Relaxed structures from a DFT study of MoF adsorbed on Mo/N-terminated β-Mo2N(001)

They can include metastable forms and reference structures, such as a clean host or a free molecule. Learned potentials proposed many of the starting structures, and made any amorphous part.

A slab (FMo73N36), relaxed in rev-vdW-DF2 with the first 72 atoms held:
110
Lattice="12.0037 0 0 -3.0009 9.0027 0 0 0 27.5" pbc="T T F"
Mo 1.511 1.5 6
Mo 7.512 1.5 6
Mo -1.49 4.501 6
Mo 4.511 4.501 6
Mo 1.51 7.502 6
Mo 7.512 7.502 6
N 0.01 0 6.094
N 6.012 0 6.094
N 3.011 3.001 6.094
N 9.013 3.001 6.094
N 0.01 6.002 6.094
N 6.012 6.002 6.094
Mo 4.511 1.5 6.189
Mo 10.513 1.5 6.189
Mo 1.511 4.501 6.189
Mo 7.512 4.501 6.189
Mo -1.49 7.502 6.189
Mo 4.511 7.502 6.189
Mo 3.011 0 7.997
Mo 9.013 0 7.997
Mo 0.01 3.001 7.997
Mo 6.012 3.001 7.997
Mo 3.011 6.002 7.997
Mo 9.013 6.002 7.997
N 1.511 1.5 8.091
N 7.512 1.5 8.091
N -1.49 4.501 8.091
N 4.511 4.501 8.091
N 1.51 7.502 8.091
N 7.512 7.502 8.091
Mo 0.01 0 8.185
Mo 6.012 0 8.185
Mo 3.011 3.001 8.185
Mo 9.013 3.001 8.185
Mo 0.01 6.002 8.185
Mo 6.012 6.002 8.185
Mo 4.511 1.5 9.993
Mo 10.513 1.5 9.993
Mo 1.511 4.501 9.993
Mo 7.512 4.501 9.993
Mo -1.49 7.502 9.993
Mo 4.511 7.502 9.993
N 3.011 0 10.088
N 9.013 0 10.088
N 0.01 3.001 10.088
N 6.012 3.001 10.088
N 3.011 6.002 10.088
N 9.013 6.002 10.088
Mo 1.511 1.5 10.182
Mo 7.512 1.5 10.182
Mo -1.49 4.501 10.182
Mo 4.511 4.501 10.182
Mo 1.51 7.502 10.182
Mo 7.512 7.502 10.182
Mo 0.01 0 11.99
Mo 6.012 0 11.99
Mo 3.011 3.001 11.99
Mo 9.013 3.001 11.99
Mo 0.01 6.002 11.99
Mo 6.012 6.002 11.99
N 4.511 1.5 12.084
N 10.513 1.5 12.084
N 1.511 4.501 12.084
N 7.512 4.501 12.084
N -1.49 7.502 12.084
N 4.511 7.502 12.084
Mo 3.011 0 12.178
Mo 9.013 0 12.178
Mo 0.01 3.001 12.178
Mo 6.012 3.001 12.178
Mo 3.011 6.002 12.178
Mo 9.013 6.002 12.178
N 0.026 5.983 14.049
N 5.996 6.02 14.05
N 6.011 0.002 14.054
Mo 1.51 1.485 14.137
Mo 7.511 1.517 14.137
N 3.011 2.998 14.054
N 9.008 3.002 14.058
Mo 10.503 4.489 14.143
Mo 7.522 7.515 14.144
N -2.987 9.001 14.057
Mo 1.555 4.536 14.246
Mo 4.493 4.514 14.162
Mo 7.502 4.522 14.243
Mo -1.48 7.481 14.243
Mo 1.528 7.489 14.161
Mo 4.467 7.467 14.246
Mo 4.511 1.501 14.258
Mo 10.513 1.501 14.268
Mo 5.995 3.007 15.979
Mo 0 6.039 16.042
Mo 3.01 6.002 15.992
Mo 6.022 5.964 16.042
Mo 9.012 6.001 15.98
Mo 0.027 8.998 15.978
Mo 5.982 0 16.05
Mo 9.036 0.037 16.076
Mo 11.978 0.025 16.104
Mo -0.014 2.965 16.076
Mo 3.042 3.002 16.05
Mo 9.049 2.974 16.103
N 1.589 1.483 16.264
N 7.434 1.518 16.265
N 4.5 4.517 16.345
N -1.483 4.567 16.279
N 7.504 7.436 16.279
N 1.522 7.488 16.345
Mo 10.519 1.499 17.623
F 10.524 1.498 19.509

A slab (FMo73N36), relaxed in rev-vdW-DF2 with the first 72 atoms held:
110
Lattice="12.0037 0 0 -3.0009 9.0027 0 0 0 27.5" pbc="T T F"
Mo 1.511 1.5 6
Mo 7.512 1.5 6
Mo -1.49 4.501 6
Mo 4.511 4.501 6
Mo 1.51 7.502 6
Mo 7.512 7.502 6
N 0.01 0 6.094
N 6.012 0 6.094
N 3.011 3.001 6.094
N 9.013 3.001 6.094
N 0.01 6.002 6.094
N 6.012 6.002 6.094
Mo 4.511 1.5 6.189
Mo 10.513 1.5 6.189
Mo 1.511 4.501 6.189
Mo 7.512 4.501 6.189
Mo -1.49 7.502 6.189
Mo 4.511 7.502 6.189
Mo 3.011 0 7.997
Mo 9.013 0 7.997
Mo 0.01 3.001 7.997
Mo 6.012 3.001 7.997
Mo 3.011 6.002 7.997
Mo 9.013 6.002 7.997
N 1.511 1.5 8.091
N 7.512 1.5 8.091
N -1.49 4.501 8.091
N 4.511 4.501 8.091
N 1.51 7.502 8.091
N 7.512 7.502 8.091
Mo 0.01 0 8.185
Mo 6.012 0 8.185
Mo 3.011 3.001 8.185
Mo 9.013 3.001 8.185
Mo 0.01 6.002 8.185
Mo 6.012 6.002 8.185
Mo 4.511 1.5 9.993
Mo 10.513 1.5 9.993
Mo 1.511 4.501 9.993
Mo 7.512 4.501 9.993
Mo -1.49 7.502 9.993
Mo 4.511 7.502 9.993
N 3.011 0 10.088
N 9.013 0 10.088
N 0.01 3.001 10.088
N 6.012 3.001 10.088
N 3.011 6.002 10.088
N 9.013 6.002 10.088
Mo 1.511 1.5 10.182
Mo 7.512 1.5 10.182
Mo -1.49 4.501 10.182
Mo 4.511 4.501 10.182
Mo 1.51 7.502 10.182
Mo 7.512 7.502 10.182
Mo 0.01 0 11.99
Mo 6.012 0 11.99
Mo 3.011 3.001 11.99
Mo 9.013 3.001 11.99
Mo 0.01 6.002 11.99
Mo 6.012 6.002 11.99
N 4.511 1.5 12.084
N 10.513 1.5 12.084
N 1.511 4.501 12.084
N 7.512 4.501 12.084
N -1.49 7.502 12.084
N 4.511 7.502 12.084
Mo 3.011 0 12.178
Mo 9.013 0 12.178
Mo 0.01 3.001 12.178
Mo 6.012 3.001 12.178
Mo 3.011 6.002 12.178
Mo 9.013 6.002 12.178
Mo 1.511 1.5 13.864
N 0.01 0.003 14.081
N 3.011 2.998 14.081
N 9.011 3.006 14.06
Mo 10.481 4.539 14.129
N 0.01 6.002 14.055
N 6.012 6.002 14.065
Mo 1.542 7.465 14.128
N 3.013 8.998 14.061
Mo 7.512 1.501 14.172
Mo 4.503 4.496 14.171
Mo 7.52 7.508 14.17
Mo 4.535 1.537 14.262
Mo 10.489 1.465 14.262
Mo 1.55 4.531 14.268
Mo 7.525 4.511 14.275
Mo -1.531 7.474 14.268
Mo 4.498 7.493 14.275
N 1.51 1.501 15.829
Mo 9.011 0.003 15.995
Mo 6.013 2.998 15.995
Mo 0.01 6.002 16.047
Mo 3.01 5.996 16.006
Mo 9.013 6.008 16.006
Mo 2.989 0.027 16.073
Mo 5.967 0.019 16.054
Mo 0.031 2.975 16.072
Mo 3.044 3.029 16.124
Mo 9.056 2.982 16.054
Mo 6.011 6.002 16.058
Mo 8.979 8.976 16.124
N 7.512 1.5 16.332
N -1.502 4.521 16.319
N 1.521 7.483 16.318
N 4.538 4.513 16.378
N 7.485 7.491 16.377
Mo 1.511 1.5 17.85
F 1.511 1.497 19.729
